Relaxed surfaces of YPdSiGe (Cmcm)

Miller indices refer to the conventional cell with roughly a = 4.1 Å, b = 17.6 Å, c = 4.1 Å. A slab's termination, or an adsorbate's site, needn't be the most stable one. Unless it was free, the lattice is the bulk crystal's, which may come from another functional.

A (131) slab (10 Ge, 10 Pd, 10 Si and 10 Y atoms), relaxed in r2SCAN+rVV10:
40
Lattice="5.713 0 0 1.4725 10.0296 0 0 0 26.864" pbc="T T F"
Pd 4.808 5.049 7.942
Si 6.414 8.938 7.994
Ge 0.723 3.113 8.115
Ge 3.239 3.094 8.055
Y 1.953 6.257 8.312
Y 1.958 0.089 8.45
Si 4.835 7.326 8.545
Pd 4.786 1.155 8.7
Pd 2.031 4.054 10.29
Si 3.501 7.892 10.489
Ge 0.567 1.998 10.641
Ge 3.476 2.036 10.721
Y 4.895 5.136 10.782
Y 6.328 8.954 11.032
Si 2.076 6.164 11.286
Pd 2.02 0.04 11.428
Pd 4.974 2.755 12.708
Si 6.35 6.665 13.091
Y 2.09 3.839 13.33
Ge 3.498 0.764 13.412
Ge 0.624 0.724 13.452
Y 3.505 7.679 13.534
Si 4.958 4.853 13.772
Pd 6.334 8.763 14.156
Pd 2.103 1.449 15.436
Si 3.519 5.354 15.578
Y 4.979 2.564 15.832
Y 6.413 6.382 16.082
Ge 2.119 9.482 16.143
Ge 5.028 9.52 16.223
Si 2.094 3.626 16.375
Pd 3.563 7.464 16.574
Pd 5.05 0.333 18.164
Si 0.76 4.192 18.319
Y 2.164 1.399 18.414
Y 3.642 5.261 18.552
Ge 4.872 8.405 18.749
Ge 2.356 8.424 18.809
Si 4.894 2.58 18.87
Pd 6.5 6.469 18.922
